Relaxed crystal structures

FePt2Be (P4/mmm), relaxed in r2SCAN:
{"group": "P4/mmm", "cell": {"a": 2.749, "c": 6.684}, "sites": [["Fe", "1a", 0, 0, 0], ["Pt", "2h", 0.5, 0.5, 0.2806], ["Be", "1b", 0, 0, 0.5]]}

Gd2PtGe2 (C2/m), relaxed in r2SCAN:
{"group": "C2/m", "cell": {"a": 10.589, "b": 4.357, "c": 10.457, "beta": 117.91}, "sites": [["Gd", "4i", 0.0111, 0, 0.3268], ["Gd", "4i", 0.1889, 0, 0.1073], ["Pt", "4i", 0.2688, 0, 0.6587], ["Ge", "4i", 0.3574, 0, 0.4445], ["Ge", "4i", 0.4821, 0, 0.1154]]}

FePt2Be (I4/mmm), relaxed in r2SCAN:
{"group": "I4/mmm", "cell": {"a": 3.906, "c": 6.828}, "sites": [["Fe", "2a", 0, 0, 0], ["Be", "2b", 0, 0, 0.5], ["Pt", "4d", 0, 0.5, 0.25]]}
